Relaxed crystal structures

NiPtF6 (P-31c), relaxed in PBE:
{"group": "P-31c", "cell": {"a": 4.951, "c": 9.223}, "sites": [["Ni", "2b", 0, 0, 0], ["Pt", "2d", "2/3", "1/3", 0.25], ["F", "12i", 0.3403, 0.0111, 0.1251]]}

CoMnF6 (R-3), relaxed in PBE:
{"group": "R-3", "cell": {"a": 5.071, "c": 13.334}, "sites": [["Co", "3a", 0, 0, 0], ["Mn", "3b", 0, 0, 0.5], ["F", "18f", 0.014, 0.3913, 0.2464]]}

MnPtF8 (Imm2), relaxed in PBE:
{"group": "Imm2", "cell": {"a": 6.531, "b": 6.618, "c": 6.053}, "sites": [["Mn", "2a", 0, 0, 0], ["Pt", "2b", 0, 0.5, 0.2397], ["F", "4c", 0.1963, 0, 0.7458], ["F", "4c", 0.1971, 0, 0.1868], ["F", "4d", 0, 0.2862, 0.9908], ["F", "4d", 0, 0.2927, 0.4543]]}

CoSnF6 (R-3), relaxed in PBE:
{"group": "R-3", "cell": {"a": 5.399, "c": 13.916}, "sites": [["Co", "3a", 0, 0, 0], ["Sn", "3b", 0, 0, 0.5], ["F", "18f", 0.0045, 0.3949, 0.2493]]}

NiPtF6 (Fdd2), relaxed in PBE:
{"group": "Fdd2", "cell": {"a": 6.225, "b": 8.771, "c": 18.535}, "sites": [["Ni", "8a", 0, 0, 0], ["Pt", "8a", 0, 0, 0.1669], ["F", "16b", 0.2052, 0.0082, 0.0859], ["F", "16b", 0.219, 0.0192, 0.2433], ["F", "16b", 0.0201, 0.2244, 0.1717]]}

CoCrF6 (R-3), relaxed in PBE:
{"group": "R-3", "cell": {"a": 5.096, "c": 13.328}, "sites": [["Co", "3a", 0, 0, 0], ["Cr", "3b", 0, 0, 0.5], ["F", "18f", 1.0108, 0.395, 0.2479]]}

KPtF6 (R-3), relaxed in PBE:
{"group": "R-3", "cell": {"a": 7.759, "c": 7.58}, "sites": [["Pt", "3a", 0, 0, 0], ["K", "3b", 0, 0, 0.5], ["F", "18f", 0.13, 0.2292, 0.15]]}
